Relaxed structures: Pnma TlAgTe(001) on F-43m GaN(110)

2 cells of TlAgTe(001) on 6 of GaN(110), with [100] along [001]; the film is strained by +3.1% and −2.2% in the plane and −0.2% along its normal. The learned potential PET-MAD placed the film on the substrate, for up to three pairs of terminations. DFT then relaxed up to 6 Å on each side of the interface, with the rest of the substrate held and the rest of the film rigid, and the same atoms of each slab alone.

The interface (24 Ag, 72 Ga, 72 N, 24 Te and 24 Tl atoms), relaxed in r2SCAN+rVV10:
216
Lattice="0 8.993 0 -9.5386 0 0 0 0 56" pbc="T T F"
N -9.536 3.362 7.305
N -6.356 3.362 7.305
N -3.177 3.362 7.305
N -9.536 7.858 7.305
N -6.356 7.858 7.305
N -3.177 7.858 7.305
Ga -7.947 2.466 7.533
Ga -4.767 2.466 7.533
Ga -1.588 2.466 7.533
Ga -7.947 6.962 7.533
Ga -4.767 6.962 7.533
Ga -1.588 6.962 7.533
Ga -9.537 0.015 8.862
Ga -6.357 0.015 8.862
Ga -3.177 0.015 8.862
N -7.947 1.116 8.902
N -4.768 1.116 8.902
N -1.588 1.116 8.902
Ga -9.537 4.512 8.862
Ga -6.357 4.512 8.862
Ga -3.177 4.512 8.862
N -7.947 5.612 8.902
N -4.768 5.612 8.902
N -1.588 5.612 8.902
Ga -7.948 2.258 10.514
Ga -4.768 2.258 10.514
Ga -1.589 2.258 10.514
N -6.358 3.382 10.487
N -3.179 3.382 10.487
N 0.001 3.382 10.487
Ga -7.948 6.754 10.514
Ga -4.768 6.754 10.514
Ga -1.589 6.754 10.514
N -6.358 7.878 10.487
N -3.179 7.878 10.487
N 0.001 7.878 10.487
Ga -6.359 0 12.08
Ga -3.179 0 12.08
Ga 0 0 12.08
N -7.949 1.124 12.08
N -4.769 1.124 12.08
N -1.59 1.124 12.08
Ga -6.359 4.497 12.08
Ga -3.179 4.497 12.08
Ga 0 4.497 12.08
N -7.949 5.621 12.08
N -4.769 5.621 12.08
N -1.59 5.621 12.08
Ga -7.949 2.248 13.67
Ga -4.769 2.248 13.67
Ga -1.59 2.248 13.67
N -6.359 3.372 13.67
N -3.179 3.372 13.67
N 0 3.372 13.67
Ga -7.949 6.745 13.67
Ga -4.769 6.745 13.67
Ga -1.59 6.745 13.67
N -6.359 7.869 13.67
N -3.179 7.869 13.67
N 0 7.869 13.67
Ga -6.359 0 15.26
Ga -3.179 0 15.26
Ga 0 0 15.26
N -7.949 1.124 15.26
N -4.769 1.124 15.26
N -1.59 1.124 15.26
Ga -6.359 4.497 15.26
Ga -3.179 4.497 15.26
Ga 0 4.497 15.26
N -7.949 5.621 15.26
N -4.769 5.621 15.26
N -1.59 5.621 15.26
Ga -7.949 2.248 16.849
Ga -4.769 2.248 16.849
Ga -1.59 2.248 16.849
N -6.359 3.372 16.849
N -3.179 3.372 16.849
N 0 3.372 16.849
Ga -7.949 6.745 16.849
Ga -4.769 6.745 16.849
Ga -1.59 6.745 16.849
N -6.359 7.869 16.849
N -3.179 7.869 16.849
N 0 7.869 16.849
Ga -6.359 0 18.439
Ga -3.179 0 18.439
Ga 0 0 18.439
N -7.949 1.124 18.439
N -4.769 1.124 18.439
N -1.59 1.124 18.439
Ga -6.359 4.497 18.439
Ga -3.179 4.497 18.439
Ga 0 4.497 18.439
N -7.949 5.621 18.439
N -4.769 5.621 18.439
N -1.59 5.621 18.439
Ga -7.952 2.257 20.023
Ga -4.766 2.256 20.026
Ga -1.598 2.254 20.026
N -6.359 3.37 20.031
N -3.181 3.376 20.032
N -0.006 3.369 20.026
Ga -7.952 6.742 20.009
Ga -4.769 6.734 20.031
Ga -1.594 6.733 20.038
N -6.358 7.864 20.012
N -3.182 7.868 20.033
N -0.005 7.866 20.017
Ga -6.353 0.037 21.556
Ga -3.182 0.012 21.606
Ga -0.016 0.033 21.568
N -7.952 1.147 21.613
N -4.767 1.154 21.627
N -1.602 1.154 21.629
Ga -6.365 4.483 21.625
Ga -3.181 4.476 21.639
Ga -0.01 4.481 21.619
N -7.957 5.594 21.567
N -4.771 5.593 21.608
N -1.597 5.599 21.619
Ga -7.959 6.789 23.088
N -6.348 7.842 23.098
N -0.033 7.843 23.12
Ga -4.781 6.718 23.194
Ga -1.596 6.701 23.243
N -3.187 7.819 23.188
Ga -7.949 2.26 23.262
Ga -4.785 2.272 23.27
Ga -1.598 2.269 23.272
N -9.533 3.373 23.253
N -6.372 3.397 23.277
N -3.193 3.37 23.273
Ga -9.525 0.107 24.537
Ga -6.396 0.083 24.529
Ga -3.21 0.112 24.6
Ga -9.489 4.641 24.744
N -7.955 5.798 24.677
N -7.955 1.038 24.765
N -4.807 1.037 24.779
N -1.596 1.022 24.791
Ga -3.185 4.571 24.834
Ga -6.428 4.652 24.795
N -1.58 5.6 24.817
N -4.797 5.653 24.803
Ag -4.397 6.9 26.546
Ag -7.909 6.982 26.504
Te -8.037 3.721 26.946
Tl -5.699 1.351 27.291
Tl -1.099 1.417 27.334
Te -3.396 3.739 27.354
Tl -1.163 6.061 27.45
Te -3.488 8.07 28.814
Tl -5.92 5.324 28.906
Te -8.119 8.186 28.907
Ag -8.217 2.091 29.247
Ag -3.449 1.867 29.533
Ag -1.004 8.069 30.364
Ag -5.783 8.291 30.508
Te -5.879 2.427 30.802
Te -1.017 2.399 30.795
Tl -3.337 5.119 31.165
Tl -8.372 5.204 31.194
Tl -8.224 0.725 32.451
Tl -3.455 0.725 32.451
Te -5.84 6.967 32.955
Te -1.071 6.967 32.955
Ag -5.84 3.881 33.131
Ag -1.071 3.881 33.131
Ag -8.225 6.801 34.458
Ag -3.455 6.801 34.458
Te -8.225 3.713 34.633
Te -3.456 3.713 34.633
Tl -5.84 0.963 35.136
Tl -1.071 0.963 35.136
Tl -5.839 5.46 36.357
Tl -1.07 5.46 36.357
Te -8.225 8.211 36.861
Te -3.456 8.211 36.861
Ag -8.225 2.306 37.037
Ag -3.456 2.306 37.037
Ag -5.84 8.376 38.363
Ag -1.071 8.376 38.363
Te -5.84 2.471 38.539
Te -1.071 2.471 38.539
Tl -8.225 5.223 39.042
Tl -3.456 5.223 39.042
Tl -8.224 0.725 40.263
Tl -3.455 0.725 40.263
Te -5.84 6.967 40.767
Te -1.071 6.967 40.767
Ag -5.84 3.881 40.943
Ag -1.071 3.881 40.943
Ag -8.225 6.801 42.27
Ag -3.455 6.801 42.27
Te -8.225 3.713 42.444
Te -3.456 3.713 42.444
Tl -5.84 0.963 42.948
Tl -1.071 0.963 42.948
Tl -5.835 5.42 44.074
Tl -1.066 5.42 44.074
Te -8.223 8.319 44.604
Te -3.454 8.319 44.604
Ag -8.225 2.408 44.945
Ag -3.455 2.408 44.945
Ag -5.838 8.203 46.167
Ag -1.069 8.203 46.167
Te -5.841 2.29 46.454
Te -1.072 2.29 46.454
Tl -8.22 5.658 46.589
Tl -3.451 5.658 46.589
Ag -5.838 4.485 47.921
Ag -1.068 4.485 47.921
Tl -8.212 0.445 48.391
Tl -3.443 0.445 48.391
Te -5.831 7.028 48.699
Te -1.062 7.028 48.699

The strained slab of Pnma TlAgTe(001) alone (24 Ag, 24 Te and 24 Tl atoms), relaxed in r2SCAN+rVV10:
72
Lattice="0 8.993 0 -9.5386 0 0 0 0 35.84" pbc="T T F"
Te -8.239 3.67 6.922
Te -3.46 3.67 6.925
Tl -5.849 1.305 7.362
Tl -1.081 1.307 7.41
Ag -8.237 6.212 7.708
Ag -3.472 6.21 7.715
Tl -5.856 5.011 9.004
Tl -1.082 5.013 9.003
Te -8.238 8.401 9.189
Te -3.472 8.402 9.19
Ag -8.24 2.474 9.429
Ag -3.472 2.478 9.434
Ag -5.855 8.217 10.671
Ag -1.085 8.21 10.666
Te -5.857 2.381 11.002
Te -1.086 2.38 11.001
Tl -8.241 5.255 11.521
Tl -3.471 5.256 11.519
Tl -8.242 0.72 12.669
Tl -3.473 0.72 12.669
Te -5.858 6.963 13.173
Te -1.089 6.963 13.173
Ag -5.858 3.876 13.349
Ag -1.089 3.876 13.349
Ag -8.243 6.796 14.676
Ag -3.473 6.796 14.676
Te -8.243 3.708 14.851
Te -3.474 3.708 14.851
Tl -5.858 0.958 15.355
Tl -1.089 0.958 15.355
Tl -5.857 5.455 16.576
Tl -1.088 5.455 16.576
Te -8.243 8.206 17.079
Te -3.474 8.206 17.079
Ag -8.243 2.301 17.255
Ag -3.474 2.301 17.255
Ag -5.859 8.371 18.581
Ag -1.089 8.371 18.581
Te -5.858 2.466 18.758
Te -1.089 2.466 18.758
Tl -8.243 5.218 19.261
Tl -3.474 5.218 19.261
Tl -8.242 0.72 20.481
Tl -3.473 0.72 20.481
Te -5.858 6.963 20.985
Te -1.089 6.963 20.985
Ag -5.858 3.876 21.161
Ag -1.089 3.876 21.161
Ag -8.243 6.796 22.488
Ag -3.473 6.796 22.488
Te -8.243 3.708 22.663
Te -3.474 3.708 22.663
Tl -5.858 0.958 23.166
Tl -1.089 0.958 23.166
Tl -5.853 5.415 24.292
Tl -1.084 5.415 24.292
Te -8.241 8.314 24.822
Te -3.472 8.314 24.822
Ag -8.243 2.403 25.164
Ag -3.473 2.403 25.164
Ag -5.856 8.198 26.386
Ag -1.087 8.198 26.386
Te -5.859 2.286 26.672
Te -1.09 2.286 26.672
Tl -8.238 5.654 26.808
Tl -3.469 5.654 26.808
Ag -5.856 4.48 28.14
Ag -1.086 4.48 28.14
Tl -8.23 0.44 28.61
Tl -3.461 0.44 28.61
Te -5.849 7.023 28.918
Te -1.08 7.023 28.918

The interface (24 Ag, 72 Ga, 72 N, 24 Te and 24 Tl atoms), relaxed in r2SCAN+rVV10:
216
Lattice="0 8.993 0 -9.5386 0 0 0 0 56" pbc="T T F"
N -9.536 3.362 7.108
N -6.356 3.362 7.108
N -3.177 3.362 7.108
N -9.536 7.858 7.108
N -6.356 7.858 7.108
N -3.177 7.858 7.108
Ga -7.947 2.466 7.336
Ga -4.767 2.466 7.336
Ga -1.588 2.466 7.336
Ga -7.947 6.962 7.336
Ga -4.767 6.962 7.336
Ga -1.588 6.962 7.336
Ga -9.537 0.015 8.666
Ga -6.357 0.015 8.666
Ga -3.177 0.015 8.666
N -7.947 1.116 8.706
N -4.768 1.116 8.706
N -1.588 1.116 8.706
Ga -9.537 4.512 8.666
Ga -6.357 4.512 8.666
Ga -3.177 4.512 8.666
N -7.947 5.612 8.706
N -4.768 5.612 8.706
N -1.588 5.612 8.706
Ga -7.948 2.258 10.318
Ga -4.768 2.258 10.318
Ga -1.589 2.258 10.318
N -6.358 3.382 10.291
N -3.179 3.382 10.291
N 0.001 3.382 10.291
Ga -7.948 6.754 10.318
Ga -4.768 6.754 10.318
Ga -1.589 6.754 10.318
N -6.358 7.878 10.291
N -3.179 7.878 10.291
N 0.001 7.878 10.291
Ga -6.359 0 11.884
Ga -3.179 0 11.884
Ga 0 0 11.884
N -7.949 1.124 11.884
N -4.769 1.124 11.884
N -1.59 1.124 11.884
Ga -6.359 4.497 11.884
Ga -3.179 4.497 11.884
Ga 0 4.497 11.884
N -7.949 5.621 11.884
N -4.769 5.621 11.884
N -1.59 5.621 11.884
Ga -7.949 2.248 13.474
Ga -4.769 2.248 13.474
Ga -1.59 2.248 13.474
N -6.359 3.372 13.474
N -3.179 3.372 13.474
N 0 3.372 13.474
Ga -7.949 6.745 13.474
Ga -4.769 6.745 13.474
Ga -1.59 6.745 13.474
N -6.359 7.869 13.474
N -3.179 7.869 13.474
N 0 7.869 13.474
Ga -6.359 0 15.063
Ga -3.179 0 15.063
Ga 0 0 15.063
N -7.949 1.124 15.063
N -4.769 1.124 15.063
N -1.59 1.124 15.063
Ga -6.359 4.497 15.063
Ga -3.179 4.497 15.063
Ga 0 4.497 15.063
N -7.949 5.621 15.063
N -4.769 5.621 15.063
N -1.59 5.621 15.063
Ga -7.949 2.248 16.653
Ga -4.769 2.248 16.653
Ga -1.59 2.248 16.653
N -6.359 3.372 16.653
N -3.179 3.372 16.653
N 0 3.372 16.653
Ga -7.949 6.745 16.653
Ga -4.769 6.745 16.653
Ga -1.59 6.745 16.653
N -6.359 7.869 16.653
N -3.179 7.869 16.653
N 0 7.869 16.653
Ga -6.359 0 18.243
Ga -3.179 0 18.243
Ga 0 0 18.243
N -7.949 1.124 18.243
N -4.769 1.124 18.243
N -1.59 1.124 18.243
Ga -6.359 4.497 18.243
Ga -3.179 4.497 18.243
Ga 0 4.497 18.243
N -7.949 5.621 18.243
N -4.769 5.621 18.243
N -1.59 5.621 18.243
Ga -7.939 2.248 19.833
Ga -1.599 2.248 19.833
Ga -4.769 2.257 19.831
N -6.36 3.376 19.839
N -3.179 3.376 19.839
N 0 3.356 19.82
Ga -7.948 6.744 19.823
Ga -4.769 6.732 19.835
Ga -1.591 6.744 19.823
N -6.356 7.866 19.829
N -3.183 7.866 19.829
N 0 7.872 19.828
Ga -6.344 0.017 21.392
Ga -3.195 0.017 21.392
Ga 0 0.035 21.385
N -7.936 1.138 21.434
N -1.602 1.138 21.434
N -4.769 1.157 21.428
Ga -6.363 4.489 21.44
Ga -3.176 4.489 21.44
Ga 0 4.485 21.378
N -7.955 5.61 21.395
N -4.769 5.603 21.413
N -1.583 5.61 21.395
N 0 3.308 22.998
Ga -4.769 6.707 23.026
Ga -7.954 6.769 22.975
Ga -1.585 6.769 22.975
N -6.347 7.84 22.976
N -3.191 7.84 22.976
N 0 7.887 22.963
Ga -7.922 2.247 23.069
Ga -1.616 2.247 23.068
Ga -4.769 2.296 23.07
N -6.372 3.386 23.072
N -3.166 3.385 23.072
Ga 0 4.672 24.302
Ga -6.328 0.147 24.368
Ga -3.21 0.147 24.369
Ga 0.001 0.139 24.417
N -7.997 5.678 24.522
N -1.541 5.678 24.522
N -1.602 1.05 24.638
N -7.936 1.05 24.639
N -4.769 1.099 24.584
Ga -6.408 4.63 24.617
Ga -3.129 4.629 24.617
N -4.769 5.596 24.569
Tl -9.537 6.702 26.518
Ag -7.213 1.138 26.932
Ag -2.321 1.133 26.933
Tl -4.764 6.496 26.901
Te -6.946 4.013 27.161
Te -2.587 4.008 27.159
Ag -9.536 4.117 28.072
Te -4.767 0.677 28.339
Te -9.536 0.875 28.558
Ag -4.766 3.423 28.89
Tl -7.205 7.189 29.175
Tl -2.325 7.189 29.176
Tl -7.262 2.5 30.379
Tl -2.269 2.5 30.38
Te -9.534 5.201 30.748
Te -4.765 5.366 30.851
Ag -4.764 8.505 30.87
Ag -9.534 8.434 30.956
Ag -7.15 5.446 32.283
Ag -2.38 5.446 32.283
Te -7.149 8.535 32.459
Te -2.38 8.535 32.459
Tl -9.534 2.293 32.963
Tl -4.765 2.293 32.963
Tl -9.533 6.788 34.183
Tl -4.764 6.788 34.183
Te -7.149 4.038 34.687
Te -2.38 4.038 34.687
Ag -7.149 0.951 34.863
Ag -2.38 0.951 34.863
Ag -9.534 3.872 36.19
Ag -4.764 3.872 36.19
Te -9.534 0.783 36.365
Te -4.765 0.783 36.365
Tl -7.149 7.026 36.868
Tl -2.38 7.026 36.868
Tl -7.149 2.53 38.09
Tl -2.379 2.53 38.09
Te -9.534 5.281 38.593
Te -4.765 5.281 38.593
Ag -9.534 8.369 38.769
Ag -4.765 8.369 38.769
Ag -7.15 5.446 40.095
Ag -2.38 5.446 40.095
Te -7.149 8.535 40.271
Te -2.38 8.535 40.271
Tl -9.534 2.293 40.775
Tl -4.765 2.293 40.775
Tl -9.533 6.788 41.995
Tl -4.764 6.788 41.995
Te -7.149 4.038 42.499
Te -2.38 4.038 42.499
Ag -7.149 0.951 42.675
Ag -2.38 0.951 42.675
Ag -9.534 4.187 44.028
Ag -4.765 4.187 44.028
Te -9.534 0.699 44.215
Te -4.765 0.699 44.215
Tl -7.148 7.182 44.443
Tl -2.379 7.182 44.443
Tl -7.145 2.576 45.784
Tl -2.376 2.576 45.784
Te -9.525 5.121 46.654
Te -4.755 5.121 46.654
Ag -9.524 8.224 46.724
Ag -4.755 8.224 46.724
Ag -7.139 6.447 47.281
Ag -2.37 6.447 47.281
Te -7.138 0.091 48.193
Te -2.369 0.091 48.193
Tl -9.534 2.134 48.888
Tl -4.765 2.134 48.888

The strained slab of Pnma TlAgTe(001) alone (24 Ag, 24 Te and 24 Tl atoms), relaxed in r2SCAN+rVV10:
72
Lattice="0 8.993 0 -9.5386 0 0 0 0 35.84" pbc="T T F"
Tl -9.525 6.63 6.607
Tl -4.762 6.628 6.599
Te -7.145 4.546 7.194
Te -2.375 4.547 7.193
Ag -7.146 1.954 8.152
Ag -2.377 1.955 8.153
Te -9.531 0.612 8.734
Te -4.761 0.612 8.734
Ag -9.529 3.764 8.689
Ag -4.76 3.764 8.689
Tl -7.145 7.07 9.63
Tl -2.375 7.071 9.633
Tl -7.145 2.675 10.957
Tl -2.376 2.675 10.958
Te -9.53 5.18 11.202
Te -4.76 5.18 11.202
Ag -9.529 8.792 11.383
Ag -4.76 8.792 11.383
Ag -7.145 5.451 12.726
Ag -2.376 5.451 12.726
Te -7.145 8.539 12.902
Te -2.376 8.539 12.902
Tl -9.53 2.297 13.405
Tl -4.76 2.297 13.405
Tl -9.528 6.793 14.626
Tl -4.759 6.793 14.626
Te -7.144 4.042 15.129
Te -2.375 4.042 15.129
Ag -7.145 0.956 15.305
Ag -2.375 0.956 15.305
Ag -9.529 3.876 16.632
Ag -4.76 3.876 16.632
Te -9.53 0.788 16.807
Te -4.76 0.788 16.807
Tl -7.144 7.031 17.311
Tl -2.375 7.031 17.311
Tl -7.144 2.534 18.532
Tl -2.375 2.534 18.532
Te -9.53 5.286 19.035
Te -4.76 5.286 19.035
Ag -9.529 8.374 19.211
Ag -4.76 8.374 19.211
Ag -7.145 5.451 20.537
Ag -2.376 5.451 20.537
Te -7.145 8.539 20.714
Te -2.376 8.539 20.714
Tl -9.53 2.297 21.217
Tl -4.76 2.297 21.217
Tl -9.528 6.793 22.437
Tl -4.759 6.793 22.437
Te -7.144 4.042 22.941
Te -2.375 4.042 22.941
Ag -7.145 0.956 23.117
Ag -2.375 0.956 23.117
Ag -9.529 4.192 24.47
Ag -4.76 4.192 24.47
Te -9.53 0.703 24.657
Te -4.76 0.703 24.657
Tl -7.143 7.187 24.885
Tl -2.374 7.187 24.885
Tl -7.14 2.581 26.226
Tl -2.371 2.581 26.226
Te -9.52 5.126 27.096
Te -4.751 5.126 27.096
Ag -9.519 8.228 27.166
Ag -4.75 8.228 27.166
Ag -7.135 6.451 27.723
Ag -2.365 6.451 27.723
Te -7.134 0.095 28.635
Te -2.364 0.095 28.635
Tl -9.529 2.138 29.331
Tl -4.76 2.138 29.331

The interface (24 Ag, 72 Ga, 72 N, 24 Te and 24 Tl atoms), relaxed in r2SCAN+rVV10:
216
Lattice="0 8.993 0 -9.5386 0 0 0 0 56" pbc="T T F"
N -9.536 3.362 6.518
N -6.356 3.362 6.518
N -3.177 3.362 6.518
N -9.536 7.858 6.518
N -6.356 7.858 6.518
N -3.177 7.858 6.518
Ga -7.947 2.466 6.746
Ga -4.767 2.466 6.746
Ga -1.588 2.466 6.746
Ga -7.947 6.962 6.746
Ga -4.767 6.962 6.746
Ga -1.588 6.962 6.746
Ga -9.537 0.015 8.076
Ga -6.357 0.015 8.076
Ga -3.177 0.015 8.076
N -7.947 1.116 8.116
N -4.768 1.116 8.116
N -1.588 1.116 8.116
Ga -9.537 4.512 8.076
Ga -6.357 4.512 8.076
Ga -3.177 4.512 8.076
N -7.947 5.612 8.116
N -4.768 5.612 8.116
N -1.588 5.612 8.116
Ga -7.948 2.258 9.728
Ga -4.768 2.258 9.728
Ga -1.589 2.258 9.728
N -6.358 3.382 9.701
N -3.179 3.382 9.701
N 0.001 3.382 9.701
Ga -7.948 6.754 9.728
Ga -4.768 6.754 9.728
Ga -1.589 6.754 9.728
N -6.358 7.878 9.701
N -3.179 7.878 9.701
N 0.001 7.878 9.701
Ga -6.359 0 11.294
Ga -3.179 0 11.294
Ga 0 0 11.294
N -7.949 1.124 11.294
N -4.769 1.124 11.294
N -1.59 1.124 11.294
Ga -6.359 4.497 11.294
Ga -3.179 4.497 11.294
Ga 0 4.497 11.294
N -7.949 5.621 11.294
N -4.769 5.621 11.294
N -1.59 5.621 11.294
Ga -7.949 2.248 12.884
Ga -4.769 2.248 12.884
Ga -1.59 2.248 12.884
N -6.359 3.372 12.884
N -3.179 3.372 12.884
N 0 3.372 12.884
Ga -7.949 6.745 12.884
Ga -4.769 6.745 12.884
Ga -1.59 6.745 12.884
N -6.359 7.869 12.884
N -3.179 7.869 12.884
N 0 7.869 12.884
Ga -6.359 0 14.473
Ga -3.179 0 14.473
Ga 0 0 14.473
N -7.949 1.124 14.473
N -4.769 1.124 14.473
N -1.59 1.124 14.473
Ga -6.359 4.497 14.473
Ga -3.179 4.497 14.473
Ga 0 4.497 14.473
N -7.949 5.621 14.473
N -4.769 5.621 14.473
N -1.59 5.621 14.473
Ga -7.949 2.248 16.063
Ga -4.769 2.248 16.063
Ga -1.59 2.248 16.063
N -6.359 3.372 16.063
N -3.179 3.372 16.063
N 0 3.372 16.063
Ga -7.949 6.745 16.063
Ga -4.769 6.745 16.063
Ga -1.59 6.745 16.063
N -6.359 7.869 16.063
N -3.179 7.869 16.063
N 0 7.869 16.063
Ga -6.359 0 17.653
Ga -3.179 0 17.653
Ga 0 0 17.653
N -7.949 1.124 17.653
N -4.769 1.124 17.653
N -1.59 1.124 17.653
Ga -6.359 4.497 17.653
Ga -3.179 4.497 17.653
Ga 0 4.497 17.653
N -7.949 5.621 17.653
N -4.769 5.621 17.653
N -1.59 5.621 17.653
Ga -7.95 2.246 19.242
Ga -4.768 2.243 19.243
Ga -1.588 2.237 19.249
N -6.357 3.366 19.229
N -3.176 3.364 19.237
N -0.003 3.367 19.237
Ga -7.953 6.747 19.235
Ga -4.762 6.748 19.238
Ga -1.591 6.748 19.246
N -6.358 7.863 19.234
N -3.178 7.874 19.249
N -0.001 7.87 19.242
Ga -6.358 0.003 20.804
Ga -3.179 0 20.85
N -7.948 1.115 20.823
N -4.77 1.118 20.827
N -1.588 1.113 20.837
Ga -6.356 4.508 20.796
Ga -3.172 4.497 20.806
Ga -0.006 4.5 20.813
N -7.952 5.623 20.81
N -4.758 5.629 20.82
N -1.592 5.637 20.84
Ga -9.537 8.99 20.835
Ga -7.949 2.246 22.427
Ga -4.774 2.245 22.433
N -3.167 3.323 22.41
N -0.005 3.341 22.401
N -6.361 3.353 22.369
Ga -7.96 6.743 22.428
Ga -4.747 6.766 22.442
N -6.359 7.843 22.405
N -9.533 7.873 22.441
Ga -1.58 2.204 22.456
Ga -1.596 6.783 22.471
N -3.18 7.911 22.48
Ga -3.176 4.702 23.74
Ga -6.359 0.097 23.841
Ga -9.535 4.675 23.82
Ga -6.366 4.678 23.791
Ga -9.493 0.021 24.022
N -7.921 1.139 24.023
N -4.81 1.155 24.035
N -7.949 5.604 23.965
N -4.768 5.582 23.959
N -1.596 5.599 24.005
Ga -3.203 0.105 24.084
N -1.556 1.098 24.069
Tl -6.293 2.639 25.636
Tl -0.585 2.668 25.675
Te -9.067 7.596 26.298
Te -3.711 7.556 26.263
Ag -6.389 7.984 26.48
Ag -4.288 0.891 27.575
Ag -8.84 0.913 27.725
Ag -1.717 8.269 28.174
Te -1.893 2.255 28.434
Tl -4.17 4.98 28.624
Te -6.542 2.082 28.709
Tl -8.895 4.952 28.666
Tl -8.937 0.176 30.518
Tl -4.135 0.234 30.457
Te -1.759 6.616 30.513
Te -6.535 6.747 30.477
Ag -1.754 3.615 30.856
Ag -6.531 3.879 30.892
Ag -8.916 6.457 32.131
Ag -4.146 6.457 32.131
Te -8.915 3.369 32.307
Te -4.146 3.369 32.307
Tl -6.531 0.617 32.81
Tl -1.761 0.617 32.81
Tl -6.53 5.115 34.031
Tl -1.76 5.115 34.031
Te -8.915 7.865 34.534
Te -4.146 7.865 34.534
Ag -8.915 1.959 34.71
Ag -4.146 1.959 34.71
Ag -6.53 8.032 36.038
Ag -1.761 8.032 36.038
Te -6.531 2.127 36.212
Te -1.762 2.127 36.212
Tl -8.915 4.877 36.716
Tl -4.146 4.877 36.716
Tl -8.915 0.38 37.937
Tl -4.145 0.38 37.937
Te -6.531 6.622 38.44
Te -1.762 6.622 38.44
Ag -6.531 3.534 38.617
Ag -1.761 3.534 38.617
Ag -8.916 6.457 39.943
Ag -4.146 6.457 39.943
Te -8.915 3.369 40.119
Te -4.146 3.369 40.119
Tl -6.531 0.617 40.622
Tl -1.761 0.617 40.622
Tl -6.53 5.115 41.843
Tl -1.76 5.115 41.843
Te -8.915 7.865 42.346
Te -4.146 7.865 42.346
Ag -8.915 1.959 42.522
Ag -4.146 1.959 42.522
Ag -6.531 7.975 43.853
Ag -1.761 7.975 43.853
Te -6.531 2.109 44.087
Te -1.762 2.109 44.087
Tl -8.915 4.721 44.192
Tl -4.146 4.721 44.192
Tl -8.909 0.367 45.952
Tl -4.14 0.367 45.952
Te -6.521 6.776 46.402
Te -1.752 6.776 46.402
Ag -6.532 3.592 46.483
Ag -1.762 3.592 46.483
Ag -8.906 5.458 46.992
Ag -4.137 5.458 46.992
Te -8.919 2.952 48.173
Te -4.15 2.952 48.173
Tl -6.524 4.8 49.425
Tl -1.754 4.8 49.425

The strained slab of Pnma TlAgTe(001) alone (24 Ag, 24 Te and 24 Tl atoms), relaxed in r2SCAN+rVV10:
72
Lattice="0 8.993 0 -9.5386 0 0 0 0 38.4" pbc="T T F"
Tl -6.52 0.342 7.184
Tl -1.751 0.342 7.184
Te -8.908 7.411 8.438
Te -4.139 7.411 8.438
Ag -8.9 0.952 9.537
Ag -4.131 0.953 9.537
Ag -6.521 8.033 10.049
Ag -1.752 8.033 10.049
Te -6.516 2.285 10.095
Te -1.747 2.285 10.095
Tl -8.904 4.845 10.642
Tl -4.135 4.845 10.642
Tl -8.908 0.194 12.321
Tl -4.139 0.194 12.321
Te -6.522 6.608 12.478
Te -1.753 6.608 12.478
Ag -6.523 3.349 12.68
Ag -1.754 3.349 12.68
Ag -8.907 6.448 14.009
Ag -4.138 6.448 14.009
Te -8.907 3.36 14.185
Te -4.138 3.36 14.185
Tl -6.523 0.609 14.688
Tl -1.753 0.609 14.688
Tl -6.522 5.106 15.909
Tl -1.752 5.106 15.909
Te -8.907 7.857 16.413
Te -4.138 7.857 16.413
Ag -8.907 1.95 16.589
Ag -4.138 1.95 16.589
Ag -6.522 8.023 17.916
Ag -1.753 8.023 17.916
Te -6.523 2.118 18.091
Te -1.753 2.118 18.091
Tl -8.907 4.869 18.594
Tl -4.137 4.869 18.594
Tl -8.906 0.372 19.815
Tl -4.137 0.372 19.815
Te -6.523 6.613 20.319
Te -1.753 6.613 20.319
Ag -6.522 3.525 20.495
Ag -1.753 3.525 20.495
Ag -8.907 6.448 21.821
Ag -4.138 6.448 21.821
Te -8.907 3.36 21.997
Te -4.138 3.36 21.997
Tl -6.523 0.609 22.5
Tl -1.753 0.609 22.5
Tl -6.522 5.106 23.721
Tl -1.752 5.106 23.721
Te -8.907 7.857 24.225
Te -4.138 7.857 24.225
Ag -8.907 1.95 24.401
Ag -4.138 1.95 24.401
Ag -6.522 7.966 25.731
Ag -1.753 7.966 25.731
Te -6.523 2.1 25.966
Te -1.754 2.1 25.966
Tl -8.907 4.712 26.07
Tl -4.138 4.712 26.07
Tl -8.901 0.358 27.831
Tl -4.132 0.358 27.831
Te -6.513 6.768 28.281
Te -1.744 6.768 28.281
Ag -6.524 3.583 28.362
Ag -1.754 3.583 28.362
Ag -8.898 5.45 28.87
Ag -4.129 5.45 28.87
Te -8.911 2.944 30.051
Te -4.142 2.944 30.051
Tl -6.516 4.792 31.303
Tl -1.746 4.792 31.303
